Relaxed surfaces of LaB6 (Pm-3m)

Miller indices refer to the conventional cell with roughly a = 4.2 Å. A slab's termination, or an adsorbate's site, needn't be the most stable one. Unless it was free, the lattice is the bulk crystal's, which may come from another functional.

A (111) slab (30 B and 5 La atoms), relaxed in r2SCAN+rVV10:
35
Lattice="5.8647 0 0 2.9323 5.079 0 0 0 26.1741" pbc="T T F"
B 5.865 0.933 7.946
B 3.74 4.613 7.946
B 7.989 4.613 7.946
La 2.932 1.693 8.39
B 5.865 2.38 8.718
B 4.994 3.889 8.718
B 6.736 3.889 8.718
B 4.985 2.878 10.176
B 6.745 2.878 10.176
B 5.865 4.402 10.176
La 0 0 10.762
B 2.932 0.673 11.159
B 2.049 2.203 11.159
B 3.816 2.203 11.159
B 2.052 1.184 12.6
B 3.813 1.184 12.6
B 2.932 2.71 12.6
La 5.865 3.386 13.087
B 0.881 0.509 13.574
B 4.984 0.509 13.574
B 2.932 4.062 13.574
B 5.865 1.02 15.015
B 3.816 4.569 15.015
B 7.913 4.569 15.015
La 2.932 1.693 15.412
B 5.865 2.37 15.998
B 4.985 3.894 15.998
B 6.745 3.894 15.998
B 4.994 2.883 17.456
B 6.736 2.883 17.456
B 5.865 4.392 17.456
La 0 0 17.784
B 2.932 0.76 18.228
B 2.124 2.159 18.228
B 3.74 2.159 18.228

A (111) slab with La2 beyond the crystal's formula (60 B and 12 La atoms), relaxed in r2SCAN+rVV10:
72
Lattice="5.8647 0 0 0 10.1579 0 0 0 30.0054" pbc="T T F"
La 0 10.156 8.269
B 2.04 8.939 9.69
B 3.824 8.939 9.69
B 0 2.398 9.775
B 0.809 3.843 9.81
B 5.056 3.843 9.81
B 2.932 7.554 9.786
La 0 6.731 10.324
La 2.932 1.741 10.374
B 2.054 4.568 10.609
B 3.811 4.568 10.609
B 2.932 6.107 10.607
B 0 1.009 10.711
B 0.905 9.629 10.716
B 4.959 9.629 10.716
B 2.932 4.069 12.084
B 2.051 5.59 12.071
B 3.814 5.59 12.071
B 0.884 0.499 12.159
B 4.981 0.499 12.159
B 0 9.145 12.164
La 0 3.36 12.631
La 2.932 8.495 12.562
B 2.049 1.197 13.107
B 3.816 1.197 13.107
B 2.932 2.731 13.089
B 0.887 6.252 13.068
B 4.978 6.252 13.068
B 0 7.778 13.089
B 2.932 0.689 14.536
B 2.054 2.217 14.535
B 3.811 2.217 14.535
B 0 5.746 14.508
B 0.882 7.26 14.507
B 4.983 7.26 14.507
La 0 0 15.003
La 2.932 5.079 15.003
B 0.882 2.898 15.498
B 4.983 2.898 15.498
B 0 4.412 15.498
B 2.054 7.941 15.471
B 3.811 7.941 15.471
B 2.932 9.469 15.47
B 0 2.38 16.916
B 0.887 3.906 16.937
B 4.978 3.906 16.937
B 2.932 7.427 16.916
B 2.049 8.961 16.898
B 3.816 8.961 16.898
La 2.932 1.663 17.443
La 0 6.798 17.374
B 0 1.013 17.841
B 0.884 9.659 17.847
B 4.981 9.659 17.847
B 2.051 4.568 17.935
B 3.814 4.568 17.935
B 2.932 6.089 17.922
B 0.905 0.529 19.289
B 4.959 0.529 19.289
B 0 9.149 19.294
B 2.932 4.051 19.399
B 2.054 5.59 19.397
B 3.811 5.59 19.397
La 2.932 8.417 19.631
La 0 3.427 19.682
B 2.932 2.604 20.22
B 0.809 6.315 20.196
B 5.056 6.315 20.196
B 0 7.76 20.23
B 2.04 1.219 20.316
B 3.824 1.219 20.316
La 0 0.002 21.737

A (111) slab with B4La beyond the crystal's formula (58 B and 10 La atoms), relaxed in r2SCAN+rVV10:
68
Lattice="5.8647 0 0 0 10.1579 0 0 0 26.1741" pbc="T T F"
B 5.836 9.194 7.934
B 0.751 0.472 7.978
B 4.996 0.456 7.951
B 3.68 5.431 8.115
B 2.316 4.7 8.2
La 2.952 8.638 8.377
La 5.82 3.256 8.455
B 3.725 1.33 8.642
B 0.098 7.629 8.573
B 1.994 1.282 8.694
B 0.978 5.949 8.725
B 5.034 6.133 8.676
B 2.724 2.939 8.77
B 2.913 0.75 10.134
B 0.971 7.192 10.076
B 5.067 7.231 10.101
B 1.997 2.237 10.217
B 3.746 2.301 10.156
B 0.024 5.718 10.206
La 0.019 10.156 10.748
La 2.936 5.087 10.855
B 2.1 7.934 11.075
B 3.882 7.951 11.087
B 2.969 9.502 11.085
B 0.837 2.881 11.206
B 4.936 2.904 11.187
B 5.838 4.412 11.222
B 2.078 8.973 12.52
B 3.848 8.975 12.538
B 5.836 2.369 12.619
B 0.854 3.894 12.644
B 2.96 7.441 12.557
B 4.95 3.899 12.655
La 2.932 1.693 13.087
La 0 6.772 13.087
B 0.915 9.645 13.519
B 5.011 9.65 13.531
B 0.029 1.017 13.555
B 2.017 4.569 13.636
B 2.904 6.103 13.617
B 3.786 4.571 13.654
B 0.929 0.482 14.987
B 5.027 0.505 14.968
B 0.027 9.131 14.953
B 2.896 4.042 15.089
B 1.983 5.593 15.087
B 3.765 5.61 15.1
La 2.929 8.457 15.319
La 5.845 3.388 15.426
B 2.118 1.085 16.018
B 3.867 1.149 15.957
B 2.951 2.636 16.04
B 5.84 7.826 15.969
B 0.798 6.313 16.073
B 4.894 6.352 16.098
B 3.141 0.447 17.404
B 4.887 7.595 17.449
B 2.14 2.056 17.532
B 3.871 2.104 17.481
B 0.83 7.411 17.498
B 5.767 5.915 17.602
La 0.044 0.13 17.719
La 2.912 4.906 17.797
B 3.549 8.844 17.974
B 2.185 8.113 18.059
B 0.869 2.93 18.224
B 5.113 2.913 18.196
B 0.028 4.35 18.241

A (111) slab with La6 beyond the crystal's formula (48 B and 14 La atoms), relaxed in r2SCAN+rVV10:
62
Lattice="5.8647 0 0 0 10.1579 0 0 0 32.3997" pbc="T T F"
La 0 10.151 9.624
La 0 6.727 10.544
La 2.932 1.885 10.564
B 0.882 0.527 12.025
B 4.983 0.527 12.025
B 0 9.124 11.999
B 2.086 5.556 12.126
B 3.779 5.556 12.126
B 2.932 4.115 12.205
La 0 3.403 12.746
La 2.932 8.469 12.697
B 2.022 1.173 13.086
B 3.842 1.173 13.086
B 2.932 2.728 13.122
B 0.898 6.254 13.071
B 4.966 6.254 13.071
B 0 7.822 13.063
B 2.932 0.671 14.522
B 0 5.765 14.531
B 0.878 7.281 14.514
B 4.987 7.281 14.514
B 2.056 2.184 14.553
B 3.809 2.184 14.553
La 0 0.001 14.9
La 2.932 5.08 14.975
B 0.881 2.876 15.5
B 4.984 2.876 15.5
B 0 4.406 15.491
B 2.053 7.954 15.47
B 3.812 7.954 15.47
B 2.932 9.471 15.469
B 0 2.38 16.931
B 0.88 3.896 16.929
B 4.985 3.896 16.929
B 2.932 7.445 16.909
B 2.051 8.975 16.9
B 3.813 8.975 16.9
La 0 6.771 17.425
La 2.932 1.692 17.5
B 0.877 9.667 17.847
B 4.988 9.667 17.847
B 0 1.022 17.877
B 2.055 4.569 17.886
B 3.81 4.569 17.886
B 2.932 6.086 17.868
B 0.91 0.52 19.314
B 4.955 0.52 19.314
B 2.932 4.029 19.337
B 2.034 5.597 19.329
B 3.831 5.597 19.329
B 0 9.122 19.278
La 0 3.382 19.703
La 2.932 8.448 19.654
B 0 7.736 20.195
B 0.846 6.295 20.274
B 5.018 6.295 20.274
B 2.05 1.166 20.375
B 3.814 1.166 20.375
B 2.932 2.727 20.401
La 0 9.966 21.836
La 2.932 5.124 21.855
La 2.932 1.7 22.776

A (111) slab with La2 beyond the crystal's formula (24 B and 6 La atoms), relaxed in r2SCAN+rVV10:
30
Lattice="5.8647 0 0 2.9323 5.079 0 0 0 27.6112" pbc="T T F"
La 0 0 8.176
B 2.084 1.203 9.71
B 3.781 1.203 9.71
B 2.932 2.672 9.71
La 5.865 3.386 10.329
B 0.902 0.521 10.679
B 4.963 0.521 10.679
B 2.932 4.038 10.679
B 5.865 1.01 12.134
B 3.807 4.574 12.134
B 7.923 4.574 12.134
La 2.932 1.693 12.54
B 5.865 2.369 13.091
B 4.984 3.895 13.091
B 6.746 3.895 13.091
B 4.984 2.877 14.52
B 6.746 2.877 14.52
B 5.865 4.403 14.52
La 0 0 15.071
B 2.932 0.683 15.477
B 2.058 2.198 15.477
B 3.807 2.198 15.477
B 2.031 1.172 16.932
B 3.834 1.172 16.932
B 2.932 2.734 16.932
La 5.865 3.386 17.282
B 0.848 0.49 17.901
B 5.016 0.49 17.901
B 2.932 4.1 17.901
La 2.932 1.693 19.435
